Relaxed structures: Pnma SrIn2O4(001) on P63/mmc GaSe(0001)

2 cells of SrIn2O4(001) on 5 of GaSe(0001), with [010] along [1-100]; the film is strained by −0.6% and −4.4% in the plane and +2.1% along its normal. The learned potential PET-MAD placed the film on the substrate, for up to three pairs of terminations. DFT then relaxed up to 6 Å on each side of the interface, with the rest of the substrate held and the rest of the film rigid, and the same atoms of each slab alone.

The interface (30 Ga, 32 In, 64 O, 30 Se and 16 Sr atoms), relaxed in r2SCAN+rVV10:
172
Lattice="0 6.5082 0 -9.3937 -3.2541 0 0 0 60.48" pbc="T T F"
Se -5.637 -1.081 7.418
Se -7.516 2.173 7.418
Se -3.759 2.173 7.418
Se -0.001 2.173 7.418
Se -1.88 5.427 7.418
Ga -7.517 -2.167 8.582
Ga -5.638 1.087 8.582
Ga -1.881 1.087 8.582
Ga -3.76 4.341 8.582
Ga -0.002 4.341 8.582
Ga -7.514 -2.17 11.022
Ga -9.393 1.084 11.022
Ga -5.635 1.084 11.022
Ga -1.878 1.085 11.022
Ga -3.756 4.339 11.022
Se -5.636 -1.085 12.184
Se -7.515 2.169 12.184
Se -3.758 2.169 12.184
Se 0 2.169 12.184
Se -1.879 5.423 12.184
Se -7.515 -2.169 15.443
Se -5.636 1.085 15.443
Se -1.879 1.085 15.443
Se -3.758 4.339 15.443
Se 0 4.339 15.443
Ga -5.636 -1.085 16.603
Ga -7.515 2.169 16.603
Ga -3.758 2.169 16.603
Ga 0 2.169 16.603
Ga -1.879 5.423 16.603
Ga -5.636 -1.085 19.036
Ga -7.515 2.169 19.036
Ga -3.758 2.169 19.036
Ga 0 2.169 19.036
Ga -1.879 5.423 19.036
Se -7.515 -2.169 20.196
Se -5.636 1.085 20.196
Se -1.879 1.085 20.196
Se -3.758 4.339 20.196
Se 0 4.339 20.196
Se -5.636 -1.085 23.455
Se -7.515 2.169 23.455
Se -3.758 2.169 23.455
Se 0 2.169 23.455
Se -1.879 5.423 23.455
Ga -7.52 -2.175 24.589
Ga -9.391 1.085 24.609
Ga -5.634 1.087 24.62
Ga -1.874 1.085 24.615
Ga -3.764 4.34 24.632
Ga -7.509 -2.126 27.007
Ga -1.913 1.076 27.043
Ga -0.04 4.343 27.045
Ga -5.58 1.08 27.058
Ga -3.756 4.291 27.074
Se -9.388 -1.09 28.209
Se -5.664 -1.088 28.201
Se -7.511 2.178 28.187
Se -3.738 2.156 28.239
Se -1.889 5.426 28.202
O -4.683 0.472 30.632
O -4.696 3.714 30.634
O -1.908 2.088 31.146
O -1.924 5.339 31.248
Sr -6.918 0.468 31.298
Sr -6.923 3.713 31.307
In -3.962 -1.163 31.725
In -3.941 2.093 31.727
In -0.84 0.468 31.852
In -0.835 3.706 31.851
O -8.674 -1.165 31.989
O -8.681 2.087 31.977
O -5.934 -1.162 32.899
O -5.942 2.089 32.899
O -3.462 0.471 33.283
O -3.464 3.707 33.282
O -0.636 0.464 33.947
O -0.637 3.713 33.947
In -8.605 -1.165 34.307
In -5.364 0.464 34.304
In -8.607 2.088 34.303
In -5.364 3.714 34.304
Sr -2.351 2.089 34.87
Sr -2.353 5.343 34.853
O -7.385 0.463 35.026
O -7.385 3.715 35.024
O -4.824 -1.165 35.609
O -4.827 2.089 35.613
O -0.119 2.088 36.347
O -0.119 5.342 36.347
O -2.678 0.462 36.915
O -2.678 3.716 36.915
Sr -7.037 -1.165 37.089
Sr -7.037 2.089 37.089
In -3.939 -1.166 37.621
In -3.939 2.088 37.621
In -0.674 0.461 37.655
In -0.674 3.715 37.655
O -5.376 0.459 38.029
O -5.376 3.713 38.029
O -8.15 -2.78 38.688
O -8.15 0.474 38.688
O -1.106 2.084 39.125
O -1.106 5.338 39.125
O -3.88 -1.153 39.785
O -3.88 2.101 39.785
In -8.582 -1.155 40.158
In -5.316 0.47 40.193
In -8.582 2.099 40.158
In -5.316 3.724 40.193
Sr -2.219 0.472 40.725
Sr -2.219 3.726 40.725
O -6.579 -1.158 40.898
O -6.579 2.096 40.898
O -9.138 -2.783 41.466
O -9.138 0.471 41.466
O -4.441 0.472 42.227
O -4.441 3.726 42.227
O -1.883 2.095 42.794
O -1.883 5.349 42.794
Sr -6.917 0.474 42.968
Sr -6.917 3.729 42.968
In -3.886 -1.155 43.534
In -0.621 0.469 43.501
In -3.886 2.099 43.534
In -0.621 3.723 43.501
O -8.578 -1.155 43.907
O -8.578 2.099 43.907
O -5.804 -1.167 44.568
O -5.804 2.087 44.568
O -3.453 0.474 45.005
O -3.453 3.728 45.005
O -0.678 0.456 45.663
O -0.678 3.71 45.663
In -5.371 0.462 46.038
In -5.371 3.716 46.038
In -8.635 -1.167 46.071
In -8.635 2.087 46.071
Sr -2.339 2.087 46.603
Sr -2.339 5.341 46.603
O -7.374 0.462 46.778
O -7.374 3.716 46.778
O -4.816 -1.164 47.345
O -4.816 2.09 47.345
O -0.121 2.088 48.075
O -0.121 5.342 48.075
O -2.69 0.462 48.667
O -2.69 3.716 48.667
Sr -7.063 -1.164 48.85
Sr -7.063 2.09 48.85
In -3.913 -1.165 49.392
In -0.653 0.461 49.389
In -3.913 2.089 49.392
In -0.653 3.715 49.389
O -5.342 0.462 49.737
O -5.342 3.716 49.737
O -8.165 -2.792 50.445
O -8.165 0.463 50.445
O -1.267 2.088 50.756
O -1.267 5.342 50.756
O -4.032 -1.165 51.721
O -4.032 2.089 51.721
In -5.61 0.462 51.83
In -5.61 3.716 51.83
In -8.683 -1.168 52.056
In -8.683 2.086 52.056
Sr -2.268 0.462 52.284
Sr -2.268 3.716 52.284
O -6.64 -1.165 52.553
O -6.64 2.089 52.553
O -0.102 0.459 53.059
O -0.102 3.713 53.059

The strained slab of Pnma SrIn2O4(001) alone (32 In, 64 O and 16 Sr atoms), relaxed in r2SCAN+rVV10:
112
Lattice="0 6.5082 0 -9.3937 -3.2541 0 0 0 35.84" pbc="T T F"
O -4.79 0.46 6.708
O -4.79 3.714 6.708
O -1.942 2.088 7.214
O -1.942 5.342 7.214
Sr -6.955 0.461 7.474
Sr -6.955 3.715 7.474
In -3.982 -1.167 7.723
In -3.982 2.087 7.723
In -0.907 0.461 7.934
In -0.907 3.715 7.934
O -8.723 -1.166 8.048
O -8.724 2.088 8.048
O -5.962 -1.166 9.008
O -5.962 2.088 9.008
O -3.464 0.461 9.32
O -3.464 3.715 9.32
O -0.648 0.461 10.025
O -0.648 3.715 10.025
In -8.615 -1.166 10.384
In -5.353 0.461 10.379
In -8.615 2.088 10.384
In -5.353 3.715 10.379
Sr -2.365 2.088 10.924
Sr -2.365 5.342 10.924
O -7.388 0.461 11.097
O -7.388 3.715 11.097
O -4.819 -1.167 11.686
O -4.819 2.088 11.686
O -0.119 2.088 12.42
O -0.119 5.342 12.42
O -2.678 0.461 12.989
O -2.678 3.716 12.989
Sr -7.037 -1.166 13.163
Sr -7.037 2.088 13.163
In -3.939 -1.167 13.694
In -0.675 0.46 13.729
In -3.939 2.087 13.694
In -0.675 3.714 13.729
O -5.377 0.458 14.103
O -5.377 3.712 14.103
O -8.15 -2.781 14.761
O -8.15 0.473 14.761
O -1.106 2.083 15.198
O -1.106 5.337 15.198
O -3.881 -1.154 15.859
O -3.881 2.1 15.859
In -8.582 -1.156 16.232
In -8.582 2.098 16.232
In -5.316 0.469 16.266
In -5.316 3.723 16.266
Sr -2.22 0.471 16.799
Sr -2.22 3.725 16.799
O -6.579 -1.159 16.972
O -6.579 2.095 16.972
O -9.139 -2.784 17.539
O -9.139 0.47 17.539
O -4.441 0.471 18.3
O -4.441 3.725 18.3
O -1.883 2.094 18.868
O -1.883 5.348 18.868
Sr -6.917 0.474 19.041
Sr -6.917 3.728 19.041
In -3.886 -1.156 19.608
In -0.621 0.468 19.574
In -3.886 2.098 19.608
In -0.621 3.722 19.574
O -8.578 -1.156 19.981
O -8.578 2.098 19.981
O -5.804 -1.168 20.641
O -5.804 2.086 20.641
O -3.454 0.473 21.078
O -3.454 3.728 21.078
O -0.679 0.455 21.736
O -0.679 3.709 21.736
In -8.635 -1.168 22.145
In -5.371 0.462 22.112
In -8.635 2.086 22.145
In -5.371 3.716 22.112
Sr -2.34 2.086 22.677
Sr -2.34 5.34 22.677
O -7.374 0.461 22.851
O -7.374 3.715 22.851
O -4.816 -1.165 23.419
O -4.816 2.089 23.419
O -0.121 2.087 24.148
O -0.121 5.341 24.148
O -2.69 0.461 24.74
O -2.69 3.715 24.74
Sr -7.063 -1.165 24.923
Sr -7.063 2.089 24.923
In -3.913 -1.166 25.465
In -0.653 0.46 25.462
In -3.913 2.088 25.465
In -0.653 3.714 25.462
O -5.342 0.461 25.811
O -5.342 3.715 25.811
O -8.165 -2.792 26.518
O -8.165 0.462 26.518
O -1.267 2.087 26.829
O -1.267 5.341 26.829
O -4.033 -1.166 27.794
O -4.033 2.088 27.794
In -5.61 0.462 27.904
In -5.61 3.715 27.904
In -8.683 -1.169 28.129
In -8.683 2.085 28.129
Sr -2.268 0.461 28.357
Sr -2.268 3.715 28.357
O -6.64 -1.166 28.626
O -6.64 2.088 28.626
O -0.102 0.458 29.133
O -0.102 3.712 29.133
